Relaxed structures: P6/mmm NbAu2(10-10) on R3m Ga3PO7(11-20)

7 cells of NbAu2(10-10) on 3 of Ga3PO7(11-20), with [1-21-9] along [2-201]; the film is strained by +4.0% and −0.5% in the plane and −1.2% along its normal. The learned potential PET-MAD placed the film on the substrate, for up to three pairs of terminations. DFT then relaxed up to 6 Å on each side of the interface, with the rest of the substrate held and the rest of the film rigid, and the same atoms of each slab alone.

The interface (42 Au, 45 Ga, 21 Nb, 105 O and 15 P atoms), relaxed in r2SCAN+rVV10:
228
Lattice="-7.1797 6.041 0 -8.0555 -6.041 0 0 0 44.8" pbc="T T F"
O -9.889 -0.449 6.942
O -4.811 -0.449 6.942
O -6.912 5.592 6.942
O -10.605 -3.869 7.262
O -5.527 -3.869 7.262
O -7.628 2.172 7.262
Ga -11.156 0.81 7.418
Ga -6.077 0.81 7.418
Ga -0.999 0.81 7.418
O -7.478 -2.268 7.71
O -9.579 3.773 7.71
O -4.5 3.773 7.71
P -6.623 -3.423 8.272
Ga -13.734 -0.84 8.271
Ga -8.656 -0.84 8.271
Ga -3.578 -0.84 8.271
P -8.724 2.618 8.272
P -3.645 2.618 8.272
O -7.708 -4.534 8.564
O -9.809 1.507 8.564
O -4.731 1.507 8.564
O -12.173 0.136 8.785
O -7.094 0.136 8.785
O -2.016 0.136 8.785
O -11.125 -3.177 9.665
O -6.046 -3.177 9.665
O -8.147 2.864 9.665
O -9.592 -0.974 9.955
O -4.514 -0.974 9.955
O -6.615 5.067 9.955
Ga -10.917 0.369 10.176
Ga -5.839 0.369 10.176
Ga -0.76 0.369 10.176
Ga -9.915 -2.581 10.942
Ga -4.837 -2.581 10.942
Ga -6.938 3.46 10.942
O -8.68 -4.021 11.036
O -10.782 2.02 11.036
O -5.703 2.02 11.036
O -12.058 -0.543 11.304
O -6.979 -0.543 11.304
O -1.901 -0.543 11.304
Ga -7.51 -3.8 12.509
O -10.968 -2.884 12.509
O -5.889 -2.884 12.509
O -8.58 -1.952 12.509
O -3.501 -1.952 12.509
P -12.962 -0.539 12.509
P -7.883 -0.539 12.509
P -2.805 -0.539 12.509
O -14.093 0.465 12.509
O -9.015 0.465 12.509
O -3.936 0.465 12.509
Ga -9.611 2.241 12.509
Ga -4.533 2.241 12.509
O -7.991 3.157 12.509
O -5.603 4.089 12.509
O -12.13 -0.502 13.772
O -7.052 -0.502 13.772
O -1.974 -0.502 13.772
O -8.64 -4.032 14.007
Ga -9.9 -2.622 14.047
Ga -4.822 -2.622 14.047
O -10.741 2.01 14.007
O -5.663 2.01 14.007
Ga -6.923 3.419 14.047
Ga -10.951 0.398 14.915
Ga -5.872 0.398 14.915
Ga -0.794 0.398 14.915
O -9.691 -1.011 14.956
O -4.612 -1.011 14.956
O -6.714 5.03 14.956
O -6.001 -3.523 15.19
O -8.103 2.518 15.19
O -3.024 2.518 15.19
O -7.529 -4.973 16.454
P -6.833 -3.56 16.454
O -7.964 -2.555 16.454
Ga -13.639 -0.78 16.454
Ga -8.561 -0.78 16.454
Ga -3.482 -0.78 16.454
O -12.018 0.136 16.454
O -6.94 0.136 16.454
O -1.861 0.136 16.454
O -9.63 1.068 16.454
O -4.552 1.068 16.454
P -8.934 2.481 16.454
P -3.856 2.481 16.454
O -10.065 3.486 16.454
O -4.987 3.486 16.454
O -6.001 -3.523 17.717
O -8.103 2.518 17.717
O -3.024 2.518 17.717
O -9.691 -1.011 17.952
O -4.612 -1.011 17.952
Ga -10.951 0.398 17.992
Ga -5.872 0.398 17.992
Ga -0.794 0.398 17.992
O -6.714 5.03 17.952
O -8.64 -4.032 18.9
Ga -9.9 -2.622 18.86
Ga -4.822 -2.622 18.86
O -10.741 2.01 18.9
O -5.663 2.01 18.9
Ga -6.923 3.419 18.86
O -12.13 -0.502 19.135
O -7.052 -0.502 19.135
O -1.974 -0.502 19.135
Ga -7.51 -3.8 20.399
O -10.968 -2.884 20.399
O -5.889 -2.884 20.399
O -8.58 -1.952 20.399
O -3.501 -1.952 20.399
P -12.962 -0.539 20.399
P -7.883 -0.539 20.399
P -2.805 -0.539 20.399
O -14.093 0.465 20.399
O -9.015 0.465 20.399
O -3.936 0.465 20.399
Ga -9.611 2.241 20.399
Ga -4.533 2.241 20.399
O -7.991 3.157 20.399
O -5.603 4.089 20.399
O -12.141 -0.478 21.677
O -7.099 -0.512 21.706
O -2.006 -0.478 21.691
O -5.754 1.929 21.776
O -10.786 1.972 21.804
O -8.606 -4.034 21.86
Ga -9.879 -2.657 21.934
Ga -4.8 -2.634 21.916
Ga -6.907 3.398 21.951
O -6.725 5.064 22.724
O -9.747 -1.064 22.842
O -4.649 -1.02 22.802
Ga -10.924 0.417 22.816
Ga -5.852 0.402 22.808
Ga -0.786 0.424 22.811
O -5.85 -3.458 23.216
O -10.606 -3.622 23.376
O -7.676 2.74 23.574
O -4.751 3.538 23.589
O -10.078 3.463 23.913
O -9.456 1.072 23.965
Ga -13.511 -0.823 24.062
O -4.452 1.077 24.122
O -7.512 -5 24.161
Ga -3.431 -0.781 24.181
Ga -8.514 -0.717 24.194
P -3.823 2.509 24.209
P -6.872 -3.591 24.311
O -7.942 -2.527 24.309
P -8.982 2.501 24.312
O -1.777 0.013 24.395
O -6.868 0.141 24.386
O -12.008 0.22 24.358
O -6.195 -3.648 25.72
O -3.56 2.803 25.686
O -5.925 4.719 25.787
Ga -1.013 0.742 25.933
Ga -6.294 1.076 25.911
O -8.772 2.518 25.857
O -3.849 -1.113 25.969
O -9.06 -0.635 25.978
Ga -11.79 1.177 26.018
Nb -9.424 0.953 27.411
Nb -4.802 2.629 27.379
Nb -8.569 -1.686 27.541
Nb -10.274 3.518 27.452
Nb -7.493 -4.146 27.567
Nb -13.932 -0.796 27.553
Nb -4.009 0.005 27.576
Au -11.2 -1.231 28.535
Au -1.347 -0.411 28.479
Au -6.746 0.466 28.464
Au -10.28 -3.838 28.584
Au -5.796 -2.086 28.59
Au -12.094 1.347 28.649
Au -7.596 3.06 28.591
Au -8.054 -2.934 30.046
Au -3.562 -1.238 30.021
Au -8.966 -0.347 30.001
Au -14.386 0.5 30.036
Au -4.516 1.358 30.003
Au -9.844 2.224 30
Au -5.365 3.942 30.014
Nb -5.368 -3.381 31.28
Nb -10.749 -2.514 31.264
Nb -6.262 -0.792 31.277
Nb -11.641 0.046 31.298
Nb -1.803 0.921 31.28
Nb -7.179 1.792 31.268
Nb -8.06 4.383 31.27
Au -8.061 -2.955 32.682
Au -3.583 -1.228 32.682
Au -8.962 -0.366 32.682
Au -14.34 0.498 32.682
Au -4.484 1.361 32.682
Au -9.862 2.223 32.682
Au -5.384 3.95 32.682
Au -10.299 -3.823 33.901
Au -5.821 -2.097 33.901
Au -11.199 -1.234 33.901
Au -1.343 -0.371 33.901
Au -6.721 0.492 33.901
Au -12.1 1.355 33.901
Au -7.622 3.081 33.901
Nb -7.6 -4.247 35.304
Nb -8.501 -1.658 35.304
Nb -13.88 -0.795 35.304
Nb -4.023 0.068 35.304
Nb -9.402 0.931 35.304
Nb -4.924 2.656 35.304
Nb -10.302 3.519 35.304
Au -10.299 -3.816 36.571
Au -5.821 -2.09 36.571
Au -11.2 -1.227 36.571
Au -1.343 -0.364 36.571
Au -6.722 0.499 36.571
Au -12.101 1.362 36.571
Au -7.622 3.088 36.571
Au -8.062 -2.955 37.863
Au -3.584 -1.229 37.863
Au -8.963 -0.366 37.863
Au -14.341 0.497 37.863
Au -4.485 1.36 37.863
Au -9.863 2.223 37.863
Au -5.385 3.949 37.863

The strained slab of P6/mmm NbAu2(10-10) alone (42 Au and 21 Nb atoms), relaxed in r2SCAN+rVV10:
63
Lattice="-7.1797 6.041 0 -8.0555 -6.041 0 0 0 24" pbc="T T F"
Nb -7.998 -3.242 6.853
Nb -3.52 -1.516 6.853
Nb -8.899 -0.653 6.853
Nb -14.277 0.21 6.853
Nb -4.421 1.073 6.853
Nb -9.799 1.936 6.853
Nb -5.321 3.662 6.853
Au -5.309 -3.674 7.695
Au -10.687 -2.811 7.695
Au -6.209 -1.085 7.695
Au -11.588 -0.222 7.695
Au -1.731 0.641 7.695
Au -7.11 1.504 7.695
Au -8.01 4.093 7.695
Au -7.548 -4.537 9.27
Au -8.448 -1.948 9.27
Au -13.827 -1.084 9.27
Au -3.97 -0.222 9.27
Au -9.349 0.641 9.27
Au -4.871 2.368 9.27
Au -10.25 3.231 9.27
Nb -10.237 -4.104 10.505
Nb -5.759 -2.378 10.505
Nb -11.138 -1.515 10.505
Nb -1.281 -0.652 10.505
Nb -6.66 0.211 10.505
Nb -12.038 1.074 10.505
Nb -7.56 2.8 10.505
Au -7.549 -4.53 11.928
Au -8.45 -1.941 11.928
Au -13.828 -1.078 11.928
Au -3.972 -0.216 11.928
Au -9.351 0.648 11.928
Au -4.872 2.373 11.928
Au -10.251 3.237 11.928
Au -5.309 -3.673 13.148
Au -10.687 -2.81 13.148
Au -6.209 -1.084 13.148
Au -11.588 -0.221 13.148
Au -1.731 0.642 13.148
Au -7.11 1.505 13.148
Au -8.011 4.094 13.148
Nb -7.989 -3.235 14.551
Nb -3.511 -1.508 14.551
Nb -8.89 -0.645 14.551
Nb -14.268 0.218 14.551
Nb -4.412 1.081 14.551
Nb -9.79 1.944 14.551
Nb -5.312 3.67 14.551
Au -5.31 -3.666 15.817
Au -10.688 -2.803 15.817
Au -6.21 -1.077 15.817
Au -11.589 -0.214 15.817
Au -1.732 0.649 15.817
Au -7.111 1.512 15.817
Au -8.011 4.101 15.817
Au -7.55 -4.531 17.11
Au -8.451 -1.942 17.11
Au -13.83 -1.079 17.11
Au -3.973 -0.216 17.11
Au -9.352 0.647 17.11
Au -4.873 2.373 17.11
Au -10.252 3.236 17.11

The interface (42 Au, 45 Ga, 21 Nb, 105 O and 15 P atoms), relaxed in r2SCAN+rVV10:
228
Lattice="-7.1797 6.041 0 -8.0555 -6.041 0 0 0 44.8" pbc="T T F"
O -9.192 -0.883 6.912
O -4.114 -0.883 6.912
O -6.215 5.158 6.912
O -6.218 -3.358 7.257
Ga -9.787 -2.437 7.317
Ga -4.708 -2.437 7.317
O -8.319 2.683 7.257
O -3.241 2.683 7.257
Ga -6.81 3.604 7.317
O -8.33 -2.74 8.506
O -10.431 3.301 8.506
O -5.353 3.301 8.506
P -7.002 -3.528 8.607
Ga -13.554 -0.499 8.608
Ga -8.475 -0.499 8.608
Ga -3.397 -0.499 8.608
O -11.92 0.133 8.633
O -6.841 0.133 8.633
O -1.763 0.133 8.633
P -9.103 2.513 8.607
P -4.025 2.513 8.607
O -7.435 -4.962 8.733
O -9.536 1.079 8.733
O -4.458 1.079 8.733
O -11.225 -3.065 9.749
O -6.146 -3.065 9.749
O -8.248 2.976 9.749
O -9.595 -0.989 10.099
O -4.516 -0.989 10.099
Ga -10.937 0.363 10.123
Ga -5.859 0.363 10.123
Ga -0.781 0.363 10.123
O -6.618 5.052 10.099
Ga -9.881 -2.57 11.034
Ga -4.802 -2.57 11.034
Ga -6.903 3.471 11.034
O -8.673 -4.024 11.057
O -10.774 2.017 11.057
O -5.696 2.017 11.057
O -12.089 -0.51 11.329
O -7.01 -0.51 11.329
O -1.932 -0.51 11.329
Ga -7.51 -3.8 12.558
O -10.968 -2.884 12.558
O -5.889 -2.884 12.558
O -8.58 -1.952 12.558
O -3.501 -1.952 12.558
P -12.962 -0.539 12.558
P -7.883 -0.539 12.558
P -2.805 -0.539 12.558
O -14.093 0.465 12.558
O -9.015 0.465 12.558
O -3.936 0.465 12.558
Ga -9.611 2.241 12.558
Ga -4.533 2.241 12.558
O -7.991 3.157 12.558
O -5.603 4.089 12.558
O -12.13 -0.502 13.822
O -7.052 -0.502 13.822
O -1.974 -0.502 13.822
O -8.64 -4.032 14.057
Ga -9.9 -2.622 14.097
Ga -4.822 -2.622 14.097
O -10.741 2.01 14.057
O -5.663 2.01 14.057
Ga -6.923 3.419 14.097
O -9.691 -1.011 15.005
O -4.612 -1.011 15.005
Ga -10.951 0.398 14.965
Ga -5.872 0.398 14.965
Ga -0.794 0.398 14.965
O -6.714 5.03 15.005
O -6.001 -3.523 15.24
O -8.103 2.518 15.24
O -3.024 2.518 15.24
O -7.529 -4.973 16.503
P -6.833 -3.56 16.503
O -7.964 -2.555 16.503
Ga -13.639 -0.78 16.503
Ga -8.561 -0.78 16.503
Ga -3.482 -0.78 16.503
O -12.018 0.136 16.503
O -6.94 0.136 16.503
O -1.861 0.136 16.503
O -9.63 1.068 16.503
O -4.552 1.068 16.503
P -8.934 2.481 16.503
P -3.856 2.481 16.503
O -10.065 3.486 16.503
O -4.987 3.486 16.503
O -6.001 -3.523 17.767
O -8.103 2.518 17.767
O -3.024 2.518 17.767
O -9.691 -1.011 18.002
O -4.612 -1.011 18.002
Ga -10.951 0.398 18.042
Ga -5.872 0.398 18.042
Ga -0.794 0.398 18.042
O -6.714 5.03 18.002
Ga -9.9 -2.622 18.91
Ga -4.822 -2.622 18.91
Ga -6.923 3.419 18.91
O -8.64 -4.032 18.95
O -10.741 2.01 18.95
O -5.663 2.01 18.95
O -12.13 -0.502 19.185
O -7.052 -0.502 19.185
O -1.974 -0.502 19.185
Ga -7.51 -3.8 20.448
O -10.968 -2.884 20.448
O -5.889 -2.884 20.448
O -8.58 -1.952 20.448
O -3.501 -1.952 20.448
P -12.962 -0.539 20.448
P -7.883 -0.539 20.448
P -2.805 -0.539 20.448
O -14.093 0.465 20.448
O -9.015 0.465 20.448
O -3.936 0.465 20.448
Ga -9.611 2.241 20.448
Ga -4.533 2.241 20.448
O -7.991 3.157 20.448
O -5.603 4.089 20.448
O -12.16 -0.491 21.741
O -7.06 -0.478 21.72
O -2.003 -0.512 21.747
O -8.715 -4.111 21.835
O -10.719 1.995 21.907
O -5.683 2.011 21.899
Ga -4.806 -2.663 21.994
Ga -9.854 -2.619 21.968
Ga -6.92 3.409 21.965
O -9.692 -0.971 22.807
O -4.687 -1.07 22.891
Ga -10.952 0.414 22.868
Ga -5.872 0.412 22.864
Ga -0.773 0.399 22.881
O -6.738 4.99 22.897
O -7.989 2.563 23.242
O -5.542 -3.608 23.447
O -10.747 -3.311 23.465
O -7.755 -2.5 23.669
O -4.423 1.044 23.989
O -7.439 -4.965 24.171
Ga -8.452 -0.831 24.181
O -9.651 1.056 24.249
P -6.821 -3.536 24.275
Ga -13.615 -0.781 24.298
Ga -3.462 -0.711 24.262
O -4.986 3.426 24.32
O -10.071 3.529 24.323
O -6.963 0.245 24.417
O -1.824 0.172 24.436
P -3.861 2.422 24.362
P -9.001 2.469 24.354
O -11.956 0.01 24.454
O -6.561 -3.259 25.757
O -3.312 2.203 25.814
O -8.318 2.452 25.76
Ga -9.521 -4.747 25.948
O -8.881 -1.361 25.92
Ga -11.217 0.842 25.953
Ga -6.69 1.288 26.027
O -4.034 -0.577 26.052
O -6.066 5.063 26.079
Nb -7.913 -3.202 27.411
Nb -4.429 1.153 27.464
Nb -8.972 -0.626 27.645
Nb -9.707 2.031 27.624
Nb -5.433 3.771 27.616
Nb -3.599 -1.531 27.651
Nb -14.324 0.221 27.662
Au -10.726 -2.783 28.643
Au -6.244 -1.055 28.608
Au -11.639 -0.216 28.552
Au -1.786 0.669 28.553
Au -5.346 -3.657 28.658
Au -7.126 1.522 28.703
Au -8.058 4.132 28.69
Au -7.63 -4.485 30.081
Au -8.483 -1.914 30.091
Au -13.862 -1.044 30.115
Au -4.01 -0.174 30.087
Au -9.432 0.674 30.118
Au -4.89 2.4 30.083
Au -10.299 3.258 30.132
Nb -10.295 -4.066 31.348
Nb -5.805 -2.335 31.349
Nb -11.17 -1.486 31.358
Nb -1.324 -0.611 31.371
Nb -6.694 0.24 31.377
Nb -12.101 1.111 31.359
Nb -7.598 2.83 31.358
Au -7.596 -4.499 32.765
Au -8.497 -1.91 32.765
Au -13.875 -1.047 32.765
Au -4.019 -0.184 32.765
Au -9.397 0.679 32.765
Au -4.919 2.405 32.765
Au -10.298 3.268 32.765
Au -5.356 -3.642 33.985
Au -10.734 -2.779 33.985
Au -6.256 -1.053 33.985
Au -11.635 -0.19 33.985
Au -1.778 0.673 33.985
Au -7.157 1.536 33.985
Au -8.057 4.125 33.985
Nb -8.036 -3.203 35.388
Nb -3.558 -1.477 35.388
Nb -8.937 -0.614 35.388
Nb -14.315 0.249 35.388
Nb -4.459 1.112 35.388
Nb -9.837 1.975 35.388
Nb -5.359 3.701 35.388
Au -5.356 -3.635 36.654
Au -10.735 -2.772 36.654
Au -6.257 -1.046 36.654
Au -11.636 -0.183 36.654
Au -1.779 0.68 36.654
Au -7.158 1.543 36.654
Au -8.058 4.132 36.654
Au -7.597 -4.5 37.947
Au -8.498 -1.911 37.947
Au -13.876 -1.048 37.947
Au -4.02 -0.185 37.947
Au -9.398 0.678 37.947
Au -4.92 2.404 37.947
Au -10.299 3.267 37.947

The interface (42 Au, 45 Ga, 21 Nb, 105 O and 15 P atoms), relaxed in r2SCAN+rVV10:
228
Lattice="-7.1797 6.041 0 -8.0555 -6.041 0 0 0 44.8" pbc="T T F"
O -9.889 -0.449 6.919
O -4.811 -0.449 6.919
O -6.912 5.592 6.919
O -10.605 -3.869 7.239
O -5.527 -3.869 7.239
O -7.628 2.172 7.239
Ga -11.156 0.81 7.395
Ga -6.077 0.81 7.395
Ga -0.999 0.81 7.395
O -7.478 -2.268 7.687
O -9.579 3.773 7.687
O -4.5 3.773 7.687
P -6.623 -3.423 8.249
Ga -13.734 -0.84 8.248
Ga -8.656 -0.84 8.248
Ga -3.578 -0.84 8.248
P -8.724 2.618 8.249
P -3.645 2.618 8.249
O -7.708 -4.534 8.541
O -9.809 1.507 8.541
O -4.731 1.507 8.541
O -12.173 0.136 8.762
O -7.094 0.136 8.762
O -2.016 0.136 8.762
O -11.125 -3.177 9.643
O -6.046 -3.177 9.643
O -8.147 2.864 9.643
O -9.592 -0.974 9.932
O -4.514 -0.974 9.932
O -6.615 5.067 9.932
Ga -10.917 0.369 10.153
Ga -5.839 0.369 10.153
Ga -0.76 0.369 10.153
Ga -9.915 -2.581 10.919
Ga -4.837 -2.581 10.919
Ga -6.938 3.46 10.919
O -8.68 -4.021 11.014
O -10.782 2.02 11.014
O -5.703 2.02 11.014
O -12.058 -0.543 11.281
O -6.979 -0.543 11.281
O -1.901 -0.543 11.281
Ga -7.51 -3.8 12.486
O -10.968 -2.884 12.486
O -5.889 -2.884 12.486
O -8.58 -1.952 12.486
O -3.501 -1.952 12.486
P -12.962 -0.539 12.486
P -7.883 -0.539 12.486
P -2.805 -0.539 12.486
O -14.093 0.465 12.486
O -9.015 0.465 12.486
O -3.936 0.465 12.486
Ga -9.611 2.241 12.486
Ga -4.533 2.241 12.486
O -7.991 3.157 12.486
O -5.603 4.089 12.486
O -12.13 -0.502 13.749
O -7.052 -0.502 13.749
O -1.974 -0.502 13.749
O -8.64 -4.032 13.984
Ga -9.9 -2.622 14.024
Ga -4.822 -2.622 14.024
O -10.741 2.01 13.984
O -5.663 2.01 13.984
Ga -6.923 3.419 14.024
O -9.691 -1.011 14.933
O -4.612 -1.011 14.933
Ga -10.951 0.398 14.893
Ga -5.872 0.398 14.893
Ga -0.794 0.398 14.893
O -6.714 5.03 14.933
O -6.001 -3.523 15.167
O -8.103 2.518 15.167
O -3.024 2.518 15.167
O -7.529 -4.973 16.431
P -6.833 -3.56 16.431
O -7.964 -2.555 16.431
Ga -13.639 -0.78 16.431
Ga -8.561 -0.78 16.431
Ga -3.482 -0.78 16.431
O -12.018 0.136 16.431
O -6.94 0.136 16.431
O -1.861 0.136 16.431
O -9.63 1.068 16.431
O -4.552 1.068 16.431
P -8.934 2.481 16.431
P -3.856 2.481 16.431
O -10.065 3.486 16.431
O -4.987 3.486 16.431
O -6.001 -3.523 17.694
O -8.103 2.518 17.694
O -3.024 2.518 17.694
O -9.691 -1.011 17.929
O -4.612 -1.011 17.929
O -6.714 5.03 17.929
Ga -10.951 0.398 17.969
Ga -5.872 0.398 17.969
Ga -0.794 0.398 17.969
Ga -9.9 -2.622 18.838
Ga -4.822 -2.622 18.838
Ga -6.923 3.419 18.838
O -8.64 -4.032 18.878
O -10.741 2.01 18.878
O -5.663 2.01 18.878
O -12.13 -0.502 19.112
O -7.052 -0.502 19.112
O -1.974 -0.502 19.112
Ga -7.51 -3.8 20.376
O -10.968 -2.884 20.376
O -5.889 -2.884 20.376
O -8.58 -1.952 20.376
O -3.501 -1.952 20.376
P -12.962 -0.539 20.376
P -7.883 -0.539 20.376
P -2.805 -0.539 20.376
O -14.093 0.465 20.376
O -9.015 0.465 20.376
O -3.936 0.465 20.376
Ga -9.611 2.241 20.376
Ga -4.533 2.241 20.376
O -7.991 3.157 20.376
O -5.603 4.089 20.376
O -12.128 -0.497 21.65
O -7.056 -0.528 21.652
O -1.996 -0.519 21.651
O -8.655 -4.047 21.838
O -5.724 1.928 21.816
Ga -9.897 -2.648 21.912
Ga -4.84 -2.611 21.915
O -10.763 2.021 21.87
Ga -6.896 3.426 21.896
Ga -10.902 0.409 22.771
Ga -5.902 0.361 22.838
Ga -0.873 0.42 22.791
O -6.754 5.083 22.76
O -6.217 -3.445 22.874
O -9.769 -1.088 22.927
O -8.219 2.6 22.918
O -4.648 -1.072 22.98
O -2.906 2.237 22.968
O -4.931 3.496 23.744
Ga -13.494 -0.785 24.068
P -3.869 2.473 24.125
P -6.906 -3.482 24.221
O -7.623 -4.874 24.3
O -12.027 0.317 24.258
O -9.593 1.057 24.287
P -8.903 2.463 24.256
O -8.004 -2.467 24.449
O -1.843 -0.026 24.366
O -7.009 0.17 24.361
O -4.596 1.092 24.367
Ga -3.526 -0.834 24.483
Ga -8.691 -0.732 24.463
O -10.079 3.407 24.481
O -5.836 -3.37 25.329
O -11.226 -3.108 25.394
O -7.867 2.544 25.393
O -6.224 5.083 25.707
Ga -0.542 0.109 25.793
Ga -6.45 1.211 25.885
Ga -11.616 1.346 25.854
O -9.614 -0.849 26.184
O -4.136 -1.002 26.312
Au -2.118 1.676 26.943
Au -4.823 2.941 27.077
Au -1.925 -1.356 27.363
Au -7.407 -0.742 27.41
Au -13.005 -0.213 27.438
Au -6.871 -3.518 27.477
Au -8.97 1.907 27.47
Nb -10.247 -0.675 27.946
Nb -4.734 -1.343 28.062
Nb -11.395 1.946 28.636
Nb -6.045 1.255 28.719
Nb -8.486 -5.563 28.804
Nb -6.836 3.901 28.77
Nb -9.238 -2.934 28.915
Au -3.253 0.827 29.548
Au -12.05 -2.593 29.743
Au -2.4 -1.747 29.974
Au -6.799 -3.517 30.141
Au -7.672 -0.863 30.106
Au -13.088 -0.086 30.098
Au -8.543 1.735 30.092
Au -5.325 0.018 31.227
Au -9.189 -4.403 31.293
Au -4.562 -2.601 31.276
Au -9.982 -1.734 31.303
Au -10.823 0.851 31.257
Au -6.208 2.61 31.262
Au -7.324 5.104 31.303
Nb -7.247 -2.187 32.621
Nb -12.626 -1.323 32.621
Nb -2.769 -0.461 32.621
Nb -8.148 0.402 32.621
Nb -13.526 1.265 32.621
Nb -3.67 2.128 32.621
Nb -9.048 2.991 32.621
Au -9.035 -4.348 33.962
Au -4.557 -2.622 33.962
Au -9.936 -1.759 33.962
Au -5.458 -0.033 33.962
Au -10.836 0.83 33.962
Au -6.358 2.556 33.962
Au -7.259 5.145 33.962
Au -6.798 -3.481 35.202
Au -7.698 -0.892 35.202
Au -13.077 -0.029 35.202
Au -3.22 0.834 35.202
Au -8.599 1.697 35.202
Au -4.121 3.423 35.202
Au -9.5 4.286 35.202
Nb -9.49 -3.059 36.583
Nb -5.012 -1.333 36.583
Nb -10.391 -0.47 36.583
Nb -0.534 0.393 36.583
Nb -5.913 1.256 36.583
Nb -11.292 2.119 36.583
Nb -6.813 3.845 36.583
Au -6.805 -3.481 37.897
Au -7.706 -0.892 37.897
Au -13.084 -0.029 37.897
Au -3.228 0.834 37.897
Au -8.606 1.697 37.897
Au -4.128 3.423 37.897
Au -9.507 4.286 37.897

The strained slab of P6/mmm NbAu2(10-10) alone (42 Au and 21 Nb atoms), relaxed in r2SCAN+rVV10:
63
Lattice="-7.1797 6.041 0 -8.0555 -6.041 0 0 0 24" pbc="T T F"
Au -6.757 -3.381 6.705
Au -12.168 -2.53 6.706
Au -2.293 -1.66 6.708
Au -7.667 -0.795 6.704
Au -13.077 0.056 6.707
Au -3.18 0.934 6.704
Au -8.614 1.776 6.707
Nb -9.482 -3.014 8.053
Nb -5.006 -1.292 8.053
Nb -10.378 -0.43 8.052
Nb -0.525 0.438 8.052
Nb -5.903 1.305 8.054
Nb -11.282 2.159 8.053
Nb -6.798 3.88 8.054
Au -6.803 -3.466 9.392
Au -2.322 -1.74 9.392
Au -7.701 -0.877 9.39
Au -13.074 -0.012 9.393
Au -3.225 0.848 9.39
Au -8.594 1.714 9.393
Au -4.119 3.439 9.392
Au -9.045 -4.321 10.661
Au -4.566 -2.595 10.661
Au -9.941 -1.73 10.662
Au -5.466 -0.006 10.661
Au -10.839 0.86 10.661
Au -6.361 2.586 10.663
Au -7.264 5.174 10.66
Nb -6.351 -4.756 12.004
Nb -7.251 -2.167 12.004
Nb -12.63 -1.304 12.004
Nb -2.773 -0.441 12.004
Nb -8.152 0.422 12.004
Nb -3.674 2.148 12.004
Nb -9.052 3.011 12.004
Au -9.039 -4.329 13.345
Au -4.561 -2.603 13.345
Au -9.94 -1.74 13.345
Au -5.462 -0.014 13.345
Au -10.84 0.85 13.345
Au -6.362 2.576 13.345
Au -7.263 5.165 13.345
Au -6.802 -3.461 14.584
Au -2.324 -1.735 14.584
Au -7.703 -0.872 14.584
Au -13.081 -0.009 14.584
Au -3.225 0.854 14.584
Au -8.603 1.717 14.584
Au -4.125 3.443 14.584
Nb -9.495 -3.04 15.965
Nb -5.017 -1.314 15.965
Nb -10.395 -0.451 15.965
Nb -0.539 0.412 15.965
Nb -5.917 1.275 15.965
Nb -11.296 2.138 15.965
Nb -6.818 3.864 15.965
Au -6.809 -3.461 17.279
Au -2.331 -1.735 17.279
Au -7.71 -0.872 17.279
Au -13.089 -0.009 17.279
Au -3.232 0.854 17.279
Au -8.611 1.716 17.279
Au -4.133 3.443 17.279
